Relaxed structures: Cd(0001) on La-ended La2SiO5(010) (X1 oxyorthosilicate structure)

The metal film is strained to fit the substrate, and the learned potential PET-MAD placed it. DFT then relaxed the substrate's upper half and the film's two nearest planes, with the rest of the film rigid.

The interface (60 Cd, 32 La, 80 O and 16 Si atoms), relaxed in r2SCAN+rVV10:
188
Lattice="2.9526 8.806 0 -14.0626 0 0 0 0 36.3987" pbc="T T F"
O -11.446 0.568 5.5
O -4.415 0.568 5.5
O -10.372 7.233 5.8
O -3.341 7.233 5.8
O -6.086 7.459 6.141
O 0.946 7.459 6.141
Si -9.649 8.622 6.276
Si -2.617 8.622 6.276
O -11.961 5.086 6.354
O -4.929 5.086 6.354
La -7.34 4.484 6.644
La -0.308 4.484 6.644
Si -11.773 6.706 6.583
Si -4.742 6.706 6.583
O -6.774 0.803 6.786
O 0.258 0.803 6.786
La -9.475 0.858 6.802
La -2.443 0.858 6.802
O -9.085 3.192 6.811
O -2.054 3.192 6.811
O -8.743 8.224 7.728
O -1.712 8.224 7.728
O -11.491 6.842 8.183
O -4.46 6.842 8.183
La -10.868 4.381 8.369
La -3.837 4.381 8.369
O -8.675 5.584 8.367
O -1.644 5.584 8.367
O -6.275 3.578 8.479
O 0.756 3.578 8.479
O -10.855 1.915 8.947
O -3.824 1.915 8.947
Si -8.63 7.104 8.93
Si -1.599 7.104 8.93
La -13.122 1.282 8.968
La -6.09 1.282 8.968
O -8.483 0.983 9.232
O -1.452 0.983 9.232
O -7.282 7.083 9.864
O -0.251 7.083 9.864
O -9.723 7.59 10.015
O -2.692 7.59 10.015
Si -9.661 1.766 10.079
Si -2.63 1.766 10.079
O -9.311 3.325 10.448
O -2.279 3.325 10.448
La -7.174 4.609 10.467
La -0.143 4.609 10.467
O -11.915 5.282 10.501
O -4.884 5.282 10.501
La -5.06 7.651 10.564
La 1.971 7.651 10.564
O -13.449 0.857 11.379
O -10.022 0.889 11.376
O -6.418 0.857 11.379
O -2.99 0.889 11.376
La -8.581 7.832 12.122
La -1.549 7.832 12.122
O -5.953 3.354 12.268
O 1.079 3.354 12.268
La -10.683 4.519 12.341
La -3.652 4.519 12.341
O -8.417 5.406 12.32
O -1.386 5.406 12.32
Si -13.168 1.774 12.667
Si -6.136 1.774 12.667
O -10.779 6.985 12.784
O -3.743 6.985 12.785
O -6.23 7.582 12.939
O 0.796 7.574 12.936
O -11.915 1.179 13.519
O -4.888 1.164 13.522
O -7.356 1.797 13.77
O -0.322 1.801 13.774
Si -4.996 7.008 13.849
Si 2.033 7.011 13.85
O -9.732 3.345 14.2
O -2.689 3.345 14.182
La -7.495 4.301 14.268
La -0.463 4.316 14.276
O -12.212 5.441 14.28
O -5.188 5.434 14.261
La -9.556 0.964 14.367
La -2.524 0.967 14.354
O -8.243 7.922 15.064
O -1.137 7.919 15.136
O -4.82 7.968 15.143
O 2.2 7.986 15.137
La -13.06 0.98 15.736
La -6.024 0.974 15.742
O -8.901 5.474 15.977
O -1.89 5.481 15.964
O -6.244 3.333 16.056
O 0.79 3.346 16.074
La -11.015 4.171 16.113
La -3.985 4.172 16.087
O -3.762 1.718 16.443
Si -8.54 7.019 16.368
Si -1.498 7.001 16.414
O -10.796 1.696 16.464
O -8.246 1.273 16.873
O -1.218 1.292 16.91
O -9.731 7.818 17.22
O -2.678 7.829 17.249
O -7.335 6.853 17.466
O -0.346 6.754 17.561
Si -9.641 1.682 17.661
Si -2.638 1.683 17.664
O -4.944 5.34 17.837
O -11.958 5.367 17.89
La -5.119 7.671 17.873
La 1.86 7.691 17.858
O -9.602 3.239 18.169
O -2.603 3.231 18.201
La -0.165 4.233 18.25
La -7.254 4.366 18.177
O -2.917 0.517 18.744
O -9.874 0.537 18.772
La -8.707 7.794 19.512
O -8.652 5.597 19.646
La -1.661 7.675 19.589
O -3.857 7.12 19.73
O -12.797 3.398 19.75
La -3.872 4.734 19.828
La -10.837 4.759 19.828
O -10.99 7.366 19.795
O -6.006 3.78 19.938
O -1.459 5.44 19.884
Cd -13.012 2.571 21.841
Cd -6.928 3.779 21.982
Cd -11.161 8.235 22.065
Cd -0.988 4.98 22.205
Cd -1.862 2.002 22.589
Cd -7.926 0.84 22.669
Cd -4.911 1.467 22.741
Cd -11.106 0.324 22.801
Cd -6.019 6.734 22.776
Cd -9.91 3.145 22.862
Cd -8.978 6.063 22.855
Cd -3.015 7.273 22.913
Cd 0.015 7.89 22.857
Cd -12.119 5.445 23
Cd -3.961 4.353 23.14
Cd -0.564 3.236 25.209
Cd -1.544 0.313 25.326
Cd -12.679 0.908 25.346
Cd -6.617 2.095 25.287
Cd -9.624 1.449 25.379
Cd -11.673 3.773 25.432
Cd -8.648 4.388 25.411
Cd -5.71 5.005 25.437
Cd -10.686 6.801 25.368
Cd -7.689 7.359 25.386
Cd -4.666 7.929 25.41
Cd -1.631 8.522 25.42
Cd -3.574 2.59 25.462
Cd -2.563 5.557 25.462
Cd 0.371 6.159 25.451
Cd -10.964 0.318 27.988
Cd -7.954 0.905 27.988
Cd -4.945 1.492 27.988
Cd -1.936 2.079 27.988
Cd -12.989 2.667 27.988
Cd -9.979 3.254 27.988
Cd -6.97 3.841 27.988
Cd -3.961 4.428 27.988
Cd -0.951 5.015 27.988
Cd -12.005 5.602 27.988
Cd -8.995 6.189 27.988
Cd -5.986 6.776 27.988
Cd -2.976 7.363 27.988
Cd 0.033 7.95 27.988
Cd -11.02 8.537 27.988
Cd -1.589 0.318 30.774
Cd -12.642 0.905 30.774
Cd -9.633 1.492 30.774
Cd -6.623 2.079 30.774
Cd -3.614 2.667 30.774
Cd -0.604 3.254 30.774
Cd -11.658 3.841 30.774
Cd -8.648 4.428 30.774
Cd -5.639 5.015 30.774
Cd -2.63 5.602 30.774
Cd 0.38 6.189 30.774
Cd -10.674 6.776 30.774
Cd -7.664 7.363 30.774
Cd -4.655 7.95 30.774
Cd -1.645 8.537 30.774

The substrate's slab alone (32 La, 80 O and 16 Si atoms), relaxed in r2SCAN+rVV10:
128
Lattice="2.9526 8.806 0 -14.0626 0 0 0 0 36.3987" pbc="T T F"
O -11.446 0.568 5.5
O -4.415 0.568 5.5
O -10.372 7.233 5.8
O -3.341 7.233 5.8
O -6.086 7.459 6.141
O 0.946 7.459 6.141
Si -9.649 8.622 6.276
Si -2.617 8.622 6.276
O -11.961 5.086 6.354
O -4.929 5.086 6.354
La -7.34 4.484 6.644
La -0.308 4.484 6.644
Si -11.773 6.706 6.583
Si -4.742 6.706 6.583
O -6.774 0.803 6.786
O 0.258 0.803 6.786
La -9.475 0.858 6.802
La -2.443 0.858 6.802
O -9.085 3.192 6.811
O -2.054 3.192 6.811
O -8.743 8.224 7.728
O -1.712 8.224 7.728
O -11.491 6.842 8.183
O -4.46 6.842 8.183
La -10.868 4.381 8.369
La -3.837 4.381 8.369
O -8.675 5.584 8.367
O -1.644 5.584 8.367
O -6.275 3.578 8.479
O 0.756 3.578 8.479
O -10.855 1.915 8.947
O -3.824 1.915 8.947
Si -8.63 7.104 8.93
Si -1.599 7.104 8.93
La -13.122 1.282 8.968
La -6.09 1.282 8.968
O -8.483 0.983 9.232
O -1.452 0.983 9.232
O -7.282 7.083 9.864
O -0.251 7.083 9.864
O -9.723 7.59 10.015
O -2.692 7.59 10.015
Si -9.661 1.766 10.079
Si -2.63 1.766 10.079
O -9.311 3.325 10.448
O -2.279 3.325 10.448
La -7.174 4.609 10.467
La -0.143 4.609 10.467
O -11.915 5.282 10.501
O -4.884 5.282 10.501
La -5.06 7.651 10.564
La 1.971 7.651 10.564
O -13.449 0.857 11.379
O -10.022 0.889 11.376
O -6.418 0.857 11.379
O -2.99 0.889 11.376
La -8.581 7.832 12.122
La -1.549 7.832 12.122
O -5.953 3.354 12.268
O 1.079 3.354 12.268
La -10.683 4.519 12.341
La -3.652 4.519 12.341
O -8.417 5.406 12.32
O -1.386 5.406 12.32
Si -13.168 1.774 12.667
Si -6.136 1.774 12.667
O -10.778 6.985 12.778
O -3.747 6.984 12.777
O -6.233 7.571 12.923
O 0.799 7.569 12.922
O -11.916 1.179 13.518
O -4.885 1.178 13.518
O -7.358 1.791 13.766
O -0.326 1.791 13.766
Si -5 7.004 13.839
Si 2.031 7.004 13.839
O -9.726 3.321 14.173
O -2.695 3.319 14.17
La -9.56 0.957 14.346
La -2.53 0.957 14.342
La -7.493 4.298 14.27
La -0.463 4.299 14.269
O -12.215 5.433 14.261
O -5.185 5.433 14.26
O -8.23 7.912 15.055
O -1.198 7.91 15.052
O -4.837 7.976 15.126
O 2.193 7.977 15.126
La -13.068 0.973 15.729
La -6.037 0.972 15.73
O -8.935 5.467 15.914
O -1.913 5.467 15.901
O -6.243 3.316 16.05
O 0.791 3.317 16.045
La -11.015 4.142 16.077
La -3.986 4.141 16.076
Si -8.55 6.989 16.339
Si -1.52 6.985 16.333
O -10.796 1.675 16.454
O -3.765 1.672 16.451
O -8.253 1.262 16.904
O -1.22 1.266 16.906
O -9.739 7.79 17.196
O -2.704 7.788 17.198
O -7.373 6.802 17.464
O -0.341 6.787 17.455
Si -9.662 1.665 17.669
Si -2.633 1.661 17.667
O -11.939 5.358 17.805
O -4.908 5.359 17.799
La -5.162 7.661 17.837
La 1.864 7.658 17.827
O -9.621 3.221 18.18
O -2.599 3.213 18.185
La -7.197 4.284 18.257
La -0.158 4.253 18.259
O -9.926 0.524 18.782
O -2.896 0.514 18.775
La -8.78 7.697 19.448
La -1.728 7.669 19.442
O -12.8 3.581 19.749
O -1.532 5.543 19.744
O -8.585 5.561 19.737
O -10.98 7.186 19.732
O -3.941 7.174 19.734
O -5.794 3.651 19.791
La -10.894 4.736 19.773
La -3.869 4.736 19.776

The substrate's slab alone (32 La, 80 O and 16 Si atoms), relaxed in r2SCAN+rVV10:
128
Lattice="2.9526 8.806 0 -14.0626 0 0 0 0 36.3987" pbc="T T F"
O -11.446 0.568 5.5
O -4.415 0.568 5.5
O -10.372 7.233 5.8
O -3.341 7.233 5.8
O -6.086 7.459 6.141
O 0.946 7.459 6.141
Si -9.649 8.622 6.276
Si -2.617 8.622 6.276
O -11.961 5.086 6.354
O -4.929 5.086 6.354
La -7.34 4.484 6.644
La -0.308 4.484 6.644
Si -11.773 6.706 6.583
Si -4.742 6.706 6.583
O -6.774 0.803 6.786
O 0.258 0.803 6.786
La -9.475 0.858 6.802
La -2.443 0.858 6.802
O -9.085 3.192 6.811
O -2.054 3.192 6.811
O -8.743 8.224 7.728
O -1.712 8.224 7.728
O -11.491 6.842 8.183
O -4.46 6.842 8.183
La -10.868 4.381 8.369
La -3.837 4.381 8.369
O -8.675 5.584 8.367
O -1.644 5.584 8.367
O -6.275 3.578 8.479
O 0.756 3.578 8.479
O -10.855 1.915 8.947
O -3.824 1.915 8.947
Si -8.63 7.104 8.93
Si -1.599 7.104 8.93
La -13.122 1.282 8.968
La -6.09 1.282 8.968
O -8.483 0.983 9.232
O -1.452 0.983 9.232
O -7.282 7.083 9.864
O -0.251 7.083 9.864
O -9.723 7.59 10.015
O -2.692 7.59 10.015
Si -9.661 1.766 10.079
Si -2.63 1.766 10.079
O -9.311 3.325 10.448
O -2.279 3.325 10.448
La -7.174 4.609 10.467
La -0.143 4.609 10.467
O -11.915 5.282 10.501
O -4.884 5.282 10.501
La -5.06 7.651 10.564
La 1.971 7.651 10.564
O -13.449 0.857 11.379
O -10.022 0.889 11.376
O -6.418 0.857 11.379
O -2.99 0.889 11.376
La -8.581 7.832 12.122
La -1.549 7.832 12.122
O -5.953 3.354 12.268
O 1.079 3.354 12.268
La -10.683 4.519 12.341
La -3.652 4.519 12.341
O -8.417 5.406 12.32
O -1.386 5.406 12.32
Si -13.168 1.774 12.667
Si -6.136 1.774 12.667
O -10.779 6.984 12.776
O -3.748 6.984 12.776
O -6.231 7.572 12.916
O 0.8 7.572 12.916
O -11.915 1.179 13.518
O -4.884 1.179 13.518
O -7.357 1.792 13.767
O -0.325 1.792 13.767
Si -5.001 7.005 13.837
Si 2.03 7.005 13.837
O -9.725 3.321 14.171
O -2.693 3.321 14.171
La -9.559 0.957 14.342
La -2.528 0.957 14.342
La -7.493 4.299 14.269
La -0.462 4.299 14.269
O -12.218 5.434 14.259
O -5.186 5.434 14.259
O -8.228 7.912 15.052
O -1.197 7.912 15.052
O -4.84 7.978 15.123
O 2.192 7.978 15.123
La -13.066 0.975 15.729
La -6.035 0.975 15.729
O -8.937 5.47 15.907
O -1.906 5.47 15.907
O -6.239 3.319 16.047
O 0.792 3.319 16.047
La -11.014 4.144 16.075
La -3.983 4.144 16.075
Si -8.547 6.99 16.335
Si -1.516 6.99 16.335
O -10.793 1.675 16.451
O -3.762 1.675 16.451
O -8.249 1.266 16.902
O -1.218 1.266 16.902
O -9.733 7.792 17.196
O -2.701 7.792 17.196
O -7.369 6.799 17.458
O -0.337 6.799 17.458
Si -9.66 1.666 17.665
Si -2.628 1.666 17.665
O -11.935 5.362 17.801
O -4.903 5.362 17.801
La -5.16 7.662 17.831
La 1.871 7.662 17.831
O -9.619 3.22 18.179
O -2.588 3.22 18.179
La -7.186 4.27 18.257
La -0.154 4.27 18.257
O -9.922 0.523 18.777
O -2.891 0.523 18.777
La -8.765 7.689 19.444
La -1.734 7.689 19.444
O -8.569 5.557 19.737
O -1.538 5.557 19.737
O -10.975 7.181 19.732
O -3.944 7.181 19.732
O -12.797 3.602 19.756
O -5.766 3.602 19.756
La -10.89 4.736 19.771
La -3.859 4.736 19.771

The strained film alone (60 Cd atoms), relaxed in r2SCAN+rVV10:
60
Lattice="2.9526 8.806 0 -14.0626 0 0 0 0 36.3987" pbc="T T F"
Cd -10.091 0.198 22.362
Cd -7.082 0.785 22.362
Cd -4.072 1.372 22.362
Cd -1.063 1.959 22.362
Cd -12.116 2.546 22.362
Cd -9.107 3.133 22.362
Cd -6.098 3.72 22.362
Cd -3.088 4.308 22.362
Cd -0.079 4.895 22.362
Cd -11.132 5.482 22.362
Cd -8.123 6.069 22.362
Cd -5.113 6.656 22.362
Cd -2.104 7.243 22.362
Cd 0.905 7.83 22.362
Cd -10.148 8.417 22.362
Cd -0.713 0.172 25.001
Cd -11.767 0.759 25.001
Cd -8.757 1.346 25.001
Cd -5.748 1.933 25.001
Cd -2.739 2.52 25.001
Cd 0.271 3.107 25.001
Cd -10.782 3.694 25.001
Cd -7.773 4.281 25.001
Cd -4.764 4.868 25.001
Cd -1.754 5.455 25.001
Cd 1.255 6.042 25.001
Cd -9.798 6.629 25.001
Cd -6.789 7.216 25.001
Cd -3.78 7.803 25.001
Cd -0.77 8.391 25.001
Cd -10.093 0.192 27.591
Cd -7.083 0.779 27.591
Cd -4.074 1.366 27.591
Cd -1.064 1.953 27.591
Cd -12.118 2.54 27.591
Cd -9.108 3.127 27.591
Cd -6.099 3.714 27.591
Cd -3.09 4.301 27.591
Cd -0.08 4.888 27.591
Cd -11.133 5.475 27.591
Cd -8.124 6.062 27.591
Cd -5.115 6.65 27.591
Cd -2.105 7.237 27.591
Cd 0.904 7.824 27.591
Cd -10.149 8.411 27.591
Cd -0.718 0.192 30.376
Cd -11.771 0.779 30.376
Cd -8.761 1.366 30.376
Cd -5.752 1.953 30.376
Cd -2.743 2.54 30.376
Cd 0.267 3.127 30.376
Cd -10.787 3.714 30.376
Cd -7.777 4.301 30.376
Cd -4.768 4.888 30.376
Cd -1.758 5.475 30.376
Cd 1.251 6.062 30.376
Cd -9.802 6.649 30.376
Cd -6.793 7.237 30.376
Cd -3.784 7.824 30.376
Cd -0.774 8.411 30.376
